Relaxed structures from a DFT study of the reaction P (adatom) + As (top layer) → P (top layer) + As (adatom) (incorporation of an adatom) on clean Si(001)-2×1, with its top layer of As

They can include metastable forms and reference structures, such as a clean host or a free molecule. Learned potentials proposed many of the starting structures, and made any amorphous part.

A slab (As16H32PSi96, net moment 1 μB), relaxed in r2SCAN+rVV10 with the first 64 atoms held:
145
Lattice="15.3748 0 0 0 15.3748 0 0 0 22.5" pbc="T T F"
H 1.922 0.789 6
H 5.766 0.789 6
H 9.609 0.789 6
H 13.453 0.789 6
H 1.922 3.055 6
H 5.766 3.055 6
H 9.609 3.055 6
H 13.453 3.055 6
H 1.922 4.633 6
H 5.766 4.633 6
H 9.609 4.633 6
H 13.453 4.633 6
H 1.922 6.899 6
H 5.766 6.899 6
H 9.609 6.899 6
H 13.453 6.899 6
H 1.922 8.476 6
H 5.766 8.476 6
H 9.609 8.476 6
H 13.453 8.476 6
H 1.922 10.742 6
H 5.766 10.742 6
H 9.609 10.742 6
H 13.453 10.742 6
H 1.922 12.32 6
H 5.766 12.32 6
H 9.609 12.32 6
H 13.453 12.32 6
H 1.922 14.586 6
H 5.766 14.586 6
H 9.609 14.586 6
H 13.453 14.586 6
Si 1.922 1.922 6.968
Si 5.766 1.922 6.968
Si 9.609 1.922 6.968
Si 13.453 1.922 6.968
Si 1.922 5.766 6.968
Si 5.766 5.766 6.968
Si 9.609 5.766 6.968
Si 13.453 5.766 6.968
Si 1.922 9.609 6.968
Si 5.766 9.609 6.968
Si 9.609 9.609 6.968
Si 13.453 9.609 6.968
Si 1.922 13.453 6.968
Si 5.766 13.453 6.968
Si 9.609 13.453 6.968
Si 13.453 13.453 6.968
Si 0 1.922 8.327
Si 3.844 1.922 8.327
Si 7.687 1.922 8.327
Si 11.531 1.922 8.327
Si 0 5.766 8.327
Si 3.844 5.766 8.327
Si 7.687 5.766 8.327
Si 11.531 5.766 8.327
Si 0 9.609 8.327
Si 3.844 9.609 8.327
Si 7.687 9.609 8.327
Si 11.531 9.609 8.327
Si 0 13.453 8.327
Si 3.844 13.453 8.327
Si 7.687 13.453 8.327
Si 11.531 13.453 8.327
Si 3.881 0.004 9.676
Si 15.338 0.004 9.675
Si 3.889 3.845 9.686
Si 7.643 3.843 9.684
Si 11.575 3.843 9.684
Si 15.33 3.844 9.685
Si 3.877 7.683 9.671
Si 7.658 7.692 9.691
Si 11.564 7.692 9.689
Si 15.339 7.683 9.674
Si 3.886 11.53 9.683
Si 7.642 11.531 9.686
Si 11.576 11.531 9.686
Si 15.334 11.531 9.682
Si 7.657 15.371 9.693
Si 11.56 15.371 9.694
Si 1.922 0 10.932
Si 1.922 3.844 10.933
Si 9.608 3.84 10.933
Si 1.921 7.686 10.933
Si 1.922 11.531 10.933
Si 9.608 11.536 10.937
Si 9.613 7.726 10.976
Si 9.607 15.342 10.985
Si 5.758 0.013 11.132
Si 13.461 0.014 11.129
Si 5.752 7.67 11.119
Si 13.463 7.67 11.125
Si 13.458 11.53 11.149
Si 5.769 3.847 11.158
Si 13.451 3.845 11.156
Si 5.762 11.528 11.151
Si 1.921 1.922 12.229
Si 9.606 1.919 12.24
Si 1.922 5.765 12.229
Si 9.612 5.77 12.222
Si 1.922 9.608 12.229
Si 1.922 13.453 12.229
Si 9.612 9.665 12.297
Si 9.607 13.405 12.304
Si 5.737 9.57 12.528
Si 13.48 9.577 12.53
Si 5.743 13.476 12.537
Si 13.476 13.479 12.534
Si 5.763 1.922 12.569
Si 13.454 1.921 12.568
Si 5.766 5.776 12.568
Si 13.452 5.77 12.569
Si 0.171 1.921 13.744
Si 3.671 1.921 13.744
Si 0.171 5.767 13.744
Si 3.672 5.768 13.745
Si 7.867 5.815 13.741
Si 11.353 5.77 13.745
Si 0.172 9.606 13.74
Si 3.672 9.604 13.741
Si 7.789 9.556 13.742
Si 11.433 9.605 13.747
Si 0.171 13.454 13.74
Si 3.672 13.453 13.74
Si 7.853 1.932 13.754
Si 11.361 1.922 13.75
Si 7.788 13.448 13.757
Si 11.429 13.463 13.752
P 8.343 7.696 15.032
As 0.643 -0.001 15.17
As 3.2 -0.001 15.17
As 0.643 3.844 15.171
As 3.201 3.844 15.171
As 8.331 3.874 15.175
As 10.884 3.85 15.176
As 0.642 7.688 15.171
As 3.198 7.687 15.173
As 10.784 7.7 15.161
As 0.637 11.53 15.164
As 3.207 11.529 15.165
As 7.547 11.498 15.188
As 11.68 11.532 15.19
As 8.33 15.369 15.18
As 10.888 15.37 15.177
As 9.614 11.213 16.448

A slab (As16H32PSi96, net moment 1 μB), relaxed in r2SCAN+rVV10 with the first 64 atoms held:
145
Lattice="15.3748 0 0 0 15.3748 0 0 0 22.5" pbc="T T F"
H 1.922 0.789 6
H 5.766 0.789 6
H 9.609 0.789 6
H 13.453 0.789 6
H 1.922 3.055 6
H 5.766 3.055 6
H 9.609 3.055 6
H 13.453 3.055 6
H 1.922 4.633 6
H 5.766 4.633 6
H 9.609 4.633 6
H 13.453 4.633 6
H 1.922 6.899 6
H 5.766 6.899 6
H 9.609 6.899 6
H 13.453 6.899 6
H 1.922 8.476 6
H 5.766 8.476 6
H 9.609 8.476 6
H 13.453 8.476 6
H 1.922 10.742 6
H 5.766 10.742 6
H 9.609 10.742 6
H 13.453 10.742 6
H 1.922 12.32 6
H 5.766 12.32 6
H 9.609 12.32 6
H 13.453 12.32 6
H 1.922 14.586 6
H 5.766 14.586 6
H 9.609 14.586 6
H 13.453 14.586 6
Si 1.922 1.922 6.968
Si 5.766 1.922 6.968
Si 9.609 1.922 6.968
Si 13.453 1.922 6.968
Si 1.922 5.766 6.968
Si 5.766 5.766 6.968
Si 9.609 5.766 6.968
Si 13.453 5.766 6.968
Si 1.922 9.609 6.968
Si 5.766 9.609 6.968
Si 9.609 9.609 6.968
Si 13.453 9.609 6.968
Si 1.922 13.453 6.968
Si 5.766 13.453 6.968
Si 9.609 13.453 6.968
Si 13.453 13.453 6.968
Si 0 1.922 8.327
Si 3.844 1.922 8.327
Si 7.687 1.922 8.327
Si 11.531 1.922 8.327
Si 0 5.766 8.327
Si 3.844 5.766 8.327
Si 7.687 5.766 8.327
Si 11.531 5.766 8.327
Si 0 9.609 8.327
Si 3.844 9.609 8.327
Si 7.687 9.609 8.327
Si 11.531 9.609 8.327
Si 0 13.453 8.327
Si 3.844 13.453 8.327
Si 7.687 13.453 8.327
Si 11.531 13.453 8.327
Si 3.88 0.002 9.68
Si 7.631 0.002 9.677
Si 11.584 0.002 9.677
Si 15.336 0.002 9.681
Si 3.889 3.845 9.686
Si 7.64 3.843 9.683
Si 11.579 3.843 9.683
Si 15.332 3.844 9.685
Si 3.88 7.685 9.678
Si 7.632 7.686 9.674
Si 11.591 7.686 9.672
Si 15.339 7.685 9.681
Si 3.895 11.53 9.693
Si 7.646 11.531 9.693
Si 11.57 11.532 9.694
Si 15.327 11.53 9.691
Si 1.921 0.002 10.931
Si 9.606 0.016 10.899
Si 1.923 3.844 10.931
Si 9.609 3.838 10.921
Si 1.923 7.685 10.931
Si 9.613 7.672 10.886
Si 1.923 11.53 10.933
Si 9.607 11.537 10.958
Si 5.759 0.011 11.144
Si 13.457 0.011 11.142
Si 5.758 7.678 11.138
Si 13.46 7.676 11.141
Si 5.766 3.847 11.154
Si 13.454 3.845 11.152
Si 5.777 11.528 11.17
Si 13.444 11.529 11.163
Si 1.921 1.923 12.227
Si 9.607 1.92 12.216
Si 1.924 5.765 12.228
Si 9.611 5.765 12.195
Si 1.923 9.607 12.225
Si 9.607 9.571 12.196
Si 1.922 13.454 12.224
Si 9.599 13.494 12.216
Si 5.766 1.926 12.569
Si 13.453 1.925 12.569
Si 5.77 5.771 12.57
Si 13.451 5.767 12.571
Si 5.759 9.579 12.566
Si 13.465 9.586 12.562
Si 5.755 13.474 12.563
Si 13.466 13.471 12.56
Si 0.173 1.926 13.742
Si 3.671 1.925 13.741
Si 11.354 1.939 13.733
Si 7.863 1.952 13.737
Si 0.173 5.764 13.742
Si 3.673 5.764 13.743
Si 7.878 5.782 13.724
Si 11.345 5.75 13.726
Si 7.862 9.385 13.709
Si 11.361 9.436 13.707
Si 0.178 9.604 13.745
Si 3.668 9.601 13.746
Si 0.178 13.458 13.745
Si 3.667 13.457 13.744
Si 7.843 13.626 13.726
Si 11.367 13.622 13.715
As 8.359 11.504 14.926
As 10.839 11.528 14.902
P 8.343 7.615 15.061
As 0.644 0.005 15.171
As 3.2 0.003 15.17
As 8.331 0.073 15.208
As 10.881 0.061 15.208
As 0.643 3.845 15.17
As 3.201 3.843 15.171
As 10.883 3.849 15.154
As 8.334 3.868 15.151
As 10.777 7.626 15.187
As 0.642 7.684 15.172
As 3.198 7.682 15.174
As 0.643 11.531 15.168
As 3.202 11.53 15.168
As 9.632 11.523 16.952

A slab (As16H32PSi96, net moment 1 μB), relaxed in r2SCAN+rVV10 with the first 64 atoms held:
145
Lattice="15.3748 0 0 0 15.3748 0 0 0 22.5" pbc="T T F"
H 1.922 0.789 6
H 5.766 0.789 6
H 9.609 0.789 6
H 13.453 0.789 6
H 1.922 3.055 6
H 5.766 3.055 6
H 9.609 3.055 6
H 13.453 3.055 6
H 1.922 4.633 6
H 5.766 4.633 6
H 9.609 4.633 6
H 13.453 4.633 6
H 1.922 6.899 6
H 5.766 6.899 6
H 9.609 6.899 6
H 13.453 6.899 6
H 1.922 8.476 6
H 5.766 8.476 6
H 9.609 8.476 6
H 13.453 8.476 6
H 1.922 10.742 6
H 5.766 10.742 6
H 9.609 10.742 6
H 13.453 10.742 6
H 1.922 12.32 6
H 5.766 12.32 6
H 9.609 12.32 6
H 13.453 12.32 6
H 1.922 14.586 6
H 5.766 14.586 6
H 9.609 14.586 6
H 13.453 14.586 6
Si 1.922 1.922 6.968
Si 5.766 1.922 6.968
Si 9.609 1.922 6.968
Si 13.453 1.922 6.968
Si 1.922 5.766 6.968
Si 5.766 5.766 6.968
Si 9.609 5.766 6.968
Si 13.453 5.766 6.968
Si 1.922 9.609 6.968
Si 5.766 9.609 6.968
Si 9.609 9.609 6.968
Si 13.453 9.609 6.968
Si 1.922 13.453 6.968
Si 5.766 13.453 6.968
Si 9.609 13.453 6.968
Si 13.453 13.453 6.968
Si 0 1.922 8.327
Si 3.844 1.922 8.327
Si 7.687 1.922 8.327
Si 11.531 1.922 8.327
Si 0 5.766 8.327
Si 3.844 5.766 8.327
Si 7.687 5.766 8.327
Si 11.531 5.766 8.327
Si 0 9.609 8.327
Si 3.844 9.609 8.327
Si 7.687 9.609 8.327
Si 11.531 9.609 8.327
Si 0 13.453 8.327
Si 3.844 13.453 8.327
Si 7.687 13.453 8.327
Si 11.531 13.453 8.327
Si 3.887 0 9.685
Si 7.644 0 9.685
Si 11.572 0 9.686
Si 15.33 0 9.685
Si 3.882 3.841 9.677
Si 7.656 3.848 9.692
Si 11.563 3.847 9.692
Si 15.339 3.84 9.675
Si 3.882 7.687 9.678
Si 7.643 7.688 9.685
Si 11.579 7.688 9.683
Si 15.334 7.687 9.681
Si 3.88 11.535 9.675
Si 7.657 11.526 9.694
Si 11.561 11.526 9.694
Si 15.339 11.536 9.674
Si 1.921 0.001 10.933
Si 1.923 3.844 10.933
Si 1.921 7.687 10.933
Si 9.613 7.689 10.934
Si 1.922 11.533 10.932
Si 9.607 15.372 10.941
Si 9.609 3.875 10.978
Si 9.609 11.492 10.985
Si 5.759 3.834 11.133
Si 13.463 3.83 11.129
Si 5.755 7.688 11.141
Si 13.46 7.687 11.146
Si 5.756 11.547 11.128
Si 13.463 11.548 11.126
Si 5.766 0.001 11.155
Si 13.451 0 11.154
Si 1.921 1.922 12.229
Si 9.606 1.926 12.239
Si 1.923 5.765 12.23
Si 1.922 9.61 12.228
Si 9.605 13.444 12.24
Si 1.92 13.454 12.228
Si 9.614 5.814 12.29
Si 9.612 9.553 12.307
Si 5.743 5.749 12.536
Si 13.478 5.74 12.534
Si 5.73 9.633 12.526
Si 13.485 9.638 12.527
Si 5.762 1.926 12.568
Si 13.454 1.924 12.567
Si 5.762 13.452 12.566
Si 13.453 13.451 12.567
Si 0.171 1.924 13.744
Si 3.671 1.924 13.744
Si 11.361 1.924 13.748
Si 0.173 5.764 13.74
Si 3.673 5.766 13.742
Si 7.797 5.797 13.745
Si 11.43 5.756 13.746
Si 0.173 9.612 13.74
Si 3.669 9.61 13.742
Si 7.774 9.574 13.744
Si 11.444 9.608 13.75
Si 0.171 13.453 13.744
Si 3.67 13.452 13.744
Si 7.853 1.935 13.752
Si 7.851 13.438 13.752
Si 11.36 13.444 13.751
P 7.615 7.685 15.067
As 0.643 0.001 15.171
As 3.2 0 15.171
As 8.33 -0.001 15.177
As 0.644 3.845 15.17
As 3.201 3.845 15.171
As 8.33 3.876 15.176
As 10.887 3.853 15.173
As 0.636 7.688 15.165
As 3.204 7.688 15.168
As 11.646 7.675 15.196
As 0.643 11.531 15.17
As 3.2 11.531 15.17
As 8.327 11.494 15.178
As 10.883 11.513 15.177
As 10.885 15.373 15.175
As 9.51 8.058 16.339
